Relaxed crystal structures

BeSiP2 (I-42d), relaxed in LAK:
{"group": "I-42d", "cell": {"a": 5.141, "c": 10.24}, "sites": [["Be", "4a", 0, 0, 0], ["Si", "4b", 0, 0, 0.5], ["P", "8d", 0.2386, 0.25, 0.125]]}

Rb3Al3Si20 (Pm-3n), relaxed in LAK:
{"group": "Pm-3n", "cell": {"a": 10.486}, "sites": [["Rb", "6d", 0.25, 0.5, 0], ["Al", "6c", 0.25, 0, 0.5], ["Si", "16i", 0.1831, 0.1831, 0.1831], ["Si", "24k", 0, 0.2994, 0.1156]]}

Rb4Al4Si19 (R3c), relaxed in LAK:
{"group": "R3c", "cell": {"a": 14.95, "c": 18.416}, "sites": [["Rb", "6a", 0, 0, 0], ["Rb", "18b", -0.0007, 0.2457, 0.2471], ["Al", "18b", -0.0008, 0.7495, 0.2472], ["Al", "6a", 0, 0, 0.1823], ["Si", "6a", 0, 0, 0.8176], ["Si", "18b", 0.1227, 0.2456, 0.0589], ["Si", "18b", 0.8779, 0.7544, 0.9368], ["Si", "18b", 0.8561, 0.0237, 0.1346], ["Si", "18b", 0.1398, 0.9779, 0.8599], ["Si", "18b", 0.937, 0.1779, 0.0589], ["Si", "18b", 0.0623, 0.8229, 0.9369]]}

Ba4SiP4 (P-43n), relaxed in LAK:
{"group": "P-43n", "cell": {"a": 13.175}, "sites": [["Ba", "8e", 0.146, 0.146, 0.146], ["Ba", "24i", 0.4067, 0.1458, 0.3674], ["Si", "2a", 0, 0, 0], ["Si", "6d", 0.25, 0, 0.5], ["P", "8e", 0.8992, 0.8992, 0.8992], ["P", "24i", 0.3455, 0.0997, 0.6084]]}

Sr4SiP4 (P-43n), relaxed in LAK:
{"group": "P-43n", "cell": {"a": 12.509}, "sites": [["Sr", "8e", 0.1457, 0.1457, 0.1457], ["Sr", "24i", 0.4052, 0.1454, 0.3671], ["Si", "2a", 0, 0, 0], ["Si", "6d", 0.25, 0, 0.5], ["P", "8e", 0.8949, 0.8949, 0.8949], ["P", "24i", 0.3493, 0.1034, 0.6138]]}

NaAlSi5 (Cmc21), relaxed in LAK:
{"group": "Cmc2_1", "cell": {"a": 3.953, "b": 10.882, "c": 13.233}, "sites": [["Na", "4a", 0, 0.2966, 0.25], ["Al", "4a", 0, 0.5657, 0.3329], ["Si", "4a", 0, 0.5747, 0.143], ["Si", "4a", 0, 0.2377, 0.5425], ["Si", "4a", 0, 0.2452, 0.9406], ["Si", "4a", 0, 0.0205, 0.5739], ["Si", "4a", 0, 0.0357, 0.9008]]}

Na4Al4Si19 (R3c), no spin, relaxed in LAK:
{"group": "R3c", "cell": {"a": 14.761, "c": 18.248}, "sites": [["Na", "6a", 0, 0, 0], ["Na", "18b", 0.0281, 0.2655, 0.2621], ["Al", "18b", -0.0014, 0.7501, 0.2459], ["Al", "6a", 0, 0, 0.1808], ["Si", "6a", 0, 0, 0.8169], ["Si", "18b", 0.1217, 0.2451, 0.0569], ["Si", "18b", 0.8788, 0.7549, 0.9349], ["Si", "18b", 0.8556, 0.0246, 0.1319], ["Si", "18b", 0.1399, 0.9775, 0.8585], ["Si", "18b", 0.9362, 0.1774, 0.0569], ["Si", "18b", 0.0639, 0.8243, 0.9348]]}

Ba2SiP4 (I-42d), relaxed in LAK:
{"group": "I-42d", "cell": {"a": 10.051, "c": 7.419}, "sites": [["Ba", "8d", 0.3802, 0.25, 0.125], ["Si", "4a", 0, 0, 0], ["P", "16e", 0.064, 0.1549, 0.2006]]}

CsRb2Al3Si14 (R-3), relaxed in LAK:
{"group": "R-3", "cell": {"a": 10.781, "c": 26.688}, "sites": [["Cs", "6c", 0, 0, 0.3719], ["Rb", "3a", 0, 0, 0], ["Rb", "9d", 0.5, 0, 0.5], ["Al", "18f", 0.7182, 0.6675, 0.0425], ["Si", "18f", 0.9558, 0.6708, 0.0462], ["Si", "6c", 0, 0, 0.1248], ["Si", "6c", 0, 0, 0.2153], ["Si", "18f", 0.1266, 0.2479, 0.0948], ["Si", "18f", 0.1204, 0.2498, 0.2427], ["Si", "18f", 0.2017, 0.4036, 0.1677]]}

Cs4Al4Si19 (R3c), relaxed in LAK:
{"group": "R3c", "cell": {"a": 15.095, "c": 18.582}, "sites": [["Cs", "6a", 0, 0, 0], ["Cs", "18b", -0.0012, 0.2454, 0.2471], ["Al", "18b", -0.0006, 0.7494, 0.2469], ["Al", "6a", 0, 0, 0.1823], ["Si", "6a", 0, 0, 0.817], ["Si", "18b", 0.1234, 0.246, 0.0588], ["Si", "18b", 0.8774, 0.7542, 0.9366], ["Si", "18b", 0.8564, 0.0228, 0.1349], ["Si", "18b", 0.1396, 0.9786, 0.8596], ["Si", "18b", 0.9379, 0.1783, 0.0584], ["Si", "18b", 0.0613, 0.822, 0.9372]]}

Cs3Al3Si20 (Pm-3n), no spin, relaxed in LAK:
{"group": "Pm-3n", "cell": {"a": 10.554}, "sites": [["Cs", "6d", 0.25, 0.5, 0], ["Al", "6c", 0.25, 0, 0.5], ["Si", "16i", 0.1829, 0.1829, 0.1829], ["Si", "24k", 0, 0.2982, 0.1162]]}

Ba4SiP4 (P42/nmc), relaxed in LAK:
{"group": "P4_2/nmc", "origin": 1, "cell": {"a": 9.227, "c": 6.732}, "sites": [["Ba", "8g", 0, 0.2693, 0.6791], ["Si", "2a", 0, 0, 0], ["P", "8g", 0, 0.2101, 0.1886]]}

Ba4SiP4 (P-421c), relaxed in LAK:
{"group": "P-42_1c", "cell": {"a": 8.678, "c": 7.9}, "sites": [["Ba", "8e", 0.399, 0.2032, 0.9555], ["Si", "2a", 0, 0, 0], ["P", "8e", 0.0766, 0.2087, 0.1639]]}
